Relaxed structures: I-42m Cu2CdGeTe4(110) on F-43m SiC(110)

1 cell of Cu2CdGeTe4(110) on 4 of SiC(110), with [1-11] along [1-1-1]; the film is strained by +3.1% and +0.0% in the plane and −1.5% along its normal. The learned potential PET-MAD placed the film on the substrate, for up to three pairs of terminations. DFT then relaxed up to 6 Å on each side of the interface, with the rest of the substrate held and the rest of the film rigid, and the same atoms of each slab alone.

The interface (48 C, 6 Cd, 12 Cu, 6 Ge, 48 Si and 24 Te atoms), relaxed in r2SCAN+rVV10:
144
Lattice="6.1523 4.3503 0 -6.1523 4.3503 0 0 0 57.6" pbc="T T F"
C -0.002 1.129 6.553
C -3.079 5.479 6.553
C -0.002 5.479 6.553
C 3.074 5.479 6.553
Si -1.542 1.952 6.79
Si 1.534 1.952 6.79
Si -1.542 6.303 6.79
Si 1.534 6.303 6.79
Si -0.001 0.003 8.022
Si -3.077 4.353 8.022
Si -0.001 4.353 8.022
Si 3.075 4.353 8.022
C -4.616 3.291 8.059
C -1.54 3.291 8.059
C 1.536 3.291 8.059
C 4.612 3.291 8.059
C -0.002 1.085 9.604
Si -1.539 2.173 9.63
Si 1.537 2.173 9.63
C -3.078 5.435 9.604
C -0.002 5.435 9.604
C 3.075 5.435 9.604
Si -1.539 6.523 9.63
Si 1.537 6.523 9.63
Si -0.001 0.003 11.144
C -4.616 3.267 11.148
C -1.54 3.267 11.148
C 1.536 3.267 11.148
C 4.613 3.267 11.148
Si -3.077 4.353 11.144
Si -0.001 4.353 11.144
Si 3.075 4.353 11.144
C 0 1.088 12.683
Si -1.538 2.175 12.683
Si 1.538 2.175 12.683
C -3.076 5.438 12.683
C 0 5.438 12.683
C 3.076 5.438 12.683
Si -1.538 6.526 12.683
Si 1.538 6.526 12.683
Si 0 0 14.221
C -4.614 3.263 14.221
C -1.538 3.263 14.221
C 1.538 3.263 14.221
C 4.614 3.263 14.221
Si -3.076 4.35 14.221
Si 0 4.35 14.221
Si 3.076 4.35 14.221
C 0 1.088 15.759
Si -1.538 2.175 15.759
Si 1.538 2.175 15.759
C -3.076 5.438 15.759
C 0 5.438 15.759
C 3.076 5.438 15.759
Si -1.538 6.526 15.759
Si 1.538 6.526 15.759
Si 0 0 17.297
C -4.614 3.263 17.297
C -1.538 3.263 17.297
C 1.538 3.263 17.297
C 4.614 3.263 17.297
Si -3.076 4.35 17.297
Si 0 4.35 17.297
Si 3.076 4.35 17.297
C 0.001 1.088 18.845
Si -1.534 2.177 18.841
Si 1.537 2.176 18.841
C -3.073 5.443 18.837
C 0.002 5.443 18.831
C 3.077 5.442 18.834
Si -1.535 6.532 18.84
Si 1.539 6.532 18.838
C -1.532 3.257 20.379
C 1.54 3.261 20.385
Si -3.075 4.342 20.361
Si -0.001 4.348 20.353
Si 3.086 4.347 20.361
C -1.536 7.609 20.376
C 1.541 7.607 20.371
Si 0.004 8.697 20.39
Si 1.534 2.156 21.941
C -3.072 5.46 21.931
C 0.003 5.482 21.904
C 3.093 5.476 21.916
C 0.007 1.091 21.957
Si -1.512 2.175 21.965
Si -1.54 6.544 21.962
Si 1.55 6.54 21.956
Si -3.076 4.123 23.212
Si -0.019 4.194 23.191
Si 3.119 4.179 23.217
C -4.6 3.268 23.429
C -1.518 3.299 23.449
C 1.546 3.345 23.401
C 4.613 3.272 23.449
Si 0.005 8.565 23.415
Cu 1.797 2.905 25.275
Te 0.378 0.83 25.809
Te -3.377 3.176 27.081
Te 2.898 3.497 27.428
Ge -1.566 1.25 27.477
Cd -1.968 5.405 27.89
Cu -4.447 3.435 29.404
Te 0.145 1.181 29.477
Cu 1.471 3.379 29.563
Te 0.175 5.6 29.663
Cd -1.561 1.244 31.674
Te 2.934 3.296 31.674
Te -3.22 3.541 31.676
Ge -1.551 5.593 31.678
Te 0.141 5.583 33.703
Cu -4.638 3.413 33.818
Cu 1.516 3.408 33.815
Te 0.134 1.232 33.935
Ge -1.551 1.243 35.963
Te -3.218 3.296 35.959
Te 2.933 3.541 35.96
Cd -1.561 5.594 35.959
Te 0.141 1.232 37.988
Cu -4.636 3.408 38.1
Cu 1.515 3.413 38.103
Te 0.134 5.583 38.22
Cd -1.561 1.244 40.243
Te 2.934 3.296 40.243
Te -3.22 3.541 40.245
Ge -1.551 5.593 40.248
Te 0.141 5.583 42.273
Cu -4.638 3.413 42.388
Cu 1.516 3.408 42.385
Te 0.134 1.232 42.504
Ge -1.551 1.243 44.533
Te -3.218 3.296 44.528
Te 2.933 3.541 44.53
Cd -1.561 5.594 44.528
Te 0.174 1.247 46.539
Cu -4.723 3.362 46.614
Cu 1.655 3.442 46.799
Te 0.096 5.534 46.805
Cd 4.167 5.351 48.276
Te -3.16 3.512 48.666
Ge -1.521 5.634 48.913
Te 2.771 3.138 49.094
Cu 1.373 6.918 50.216
Te -0.208 5.315 51.066

The strained slab of I-42m Cu2CdGeTe4(110) alone (6 Cd, 12 Cu, 6 Ge and 24 Te atoms), relaxed in r2SCAN+rVV10:
48
Lattice="6.1523 4.3503 0 -6.1523 4.3503 0 0 0 40.32" pbc="T T F"
Te -0.141 0.998 7.223
Cu 1.433 2.609 8.063
Te -3.316 3.195 9.186
Ge -1.465 1.306 9.361
Te 3.053 3.534 9.609
Cd -1.893 5.393 9.98
Te 0.146 1.207 11.456
Cu -4.441 3.466 11.472
Cu 1.488 3.375 11.645
Te 0.238 5.612 11.751
Cd -1.516 1.254 13.734
Te 2.979 3.307 13.734
Te -3.175 3.551 13.735
Ge -1.506 5.603 13.738
Te 0.187 5.593 15.763
Cu -4.593 3.423 15.878
Cu 1.561 3.418 15.875
Te 0.179 1.243 15.995
Ge -1.506 1.253 18.023
Te -3.173 3.307 18.018
Te 2.978 3.551 18.02
Cd -1.516 5.605 18.019
Te 0.187 1.243 20.048
Cu -4.591 3.418 20.16
Cu 1.56 3.423 20.163
Te 0.179 5.593 20.279
Cd -1.516 1.254 22.303
Te 2.979 3.307 22.303
Te -3.175 3.551 22.305
Ge -1.506 5.603 22.308
Te 0.187 5.593 24.332
Cu -4.593 3.423 24.448
Cu 1.561 3.418 24.445
Te 0.179 1.243 24.564
Ge -1.506 1.253 26.593
Te -3.173 3.307 26.588
Te 2.978 3.551 26.59
Cd -1.516 5.605 26.588
Te 0.219 1.257 28.599
Cu -4.678 3.372 28.674
Cu 1.7 3.452 28.859
Te 0.141 5.544 28.865
Cd 4.212 5.362 30.336
Te -3.115 3.522 30.726
Ge -1.476 5.644 30.972
Te 2.816 3.149 31.154
Cu 1.418 6.929 32.276
Te -0.163 5.325 33.126
